Relaxed point defects in CuInCd2S4 (I-42m)

Each is one defect in a periodic cell, named by the atoms that it adds and removes. Nearby atoms may have rearranged, and its site needn't be the most stable one. Unless it was free, the lattice is the bulk crystal's, which may come from another functional.

One Cu vacancy (Cd16Cu7In8S32), relaxed in r2SCAN:
63
Lattice="-11.36 0 0 0 -11.36 0 17.04 17.04 11.5181" pbc="T T T"
In -8.531 -8.528 0.034
Cu -5.684 -5.68 0
Cu -0.003 -5.68 0
In -2.836 -2.833 0.034
Cu -5.684 0 0
S -7.02 -7.017 1.332
S -1.361 -7.023 1.329
S -4.348 -4.344 1.333
S 1.355 -4.337 1.329
S -7.026 -1.358 1.329
S -1.362 -1.36 1.31
S -4.34 1.358 1.329
S 1.355 1.357 1.308
Cd -0.038 -2.822 2.842
Cd -2.824 -0.034 2.84
Cd 2.817 0.034 2.842
Cd 0.032 2.82 2.84
Cd -2.845 -5.681 2.883
Cd 2.838 -5.68 2.883
Cd -5.684 -2.841 2.884
Cd -5.683 2.841 2.883
S -1.495 -4.188 4.435
S 4.188 -4.192 4.445
S -4.191 -1.491 4.434
S 1.492 -1.496 4.408
S -1.499 1.496 4.407
S 4.184 1.492 4.434
S -4.195 4.191 4.445
S 1.489 4.187 4.434
In -0.004 0 5.727
Cu 2.83 -2.834 5.754
In 5.677 0.001 5.759
Cu -2.836 2.834 5.753
Cu 2.844 2.846 5.765
In -0.003 5.679 5.759
In 5.676 5.68 5.791
Cu 8.51 8.514 5.764
S 1.485 1.489 7.073
S 7.169 1.493 7.084
S 4.181 4.184 7.111
S 9.864 4.188 7.084
S 1.489 7.171 7.084
S 7.172 7.176 7.11
S 4.185 9.868 7.083
S 9.868 9.872 7.073
Cd 11.357 2.839 8.635
Cd 11.356 8.521 8.634
Cd 2.835 11.361 8.635
Cd 8.518 11.36 8.635
Cd 5.712 2.86 8.678
Cd 8.497 5.646 8.676
Cd 2.856 5.714 8.678
Cd 5.642 8.502 8.676
S 7.035 4.323 10.21
S 12.7 4.322 10.189
S 4.318 7.04 10.208
S 10.014 7.038 10.189
S 7.035 10.017 10.189
S 12.692 10.024 10.185
S 4.319 12.703 10.189
S 10.02 12.697 10.186
In 14.204 8.513 11.484
In 8.509 14.208 11.484
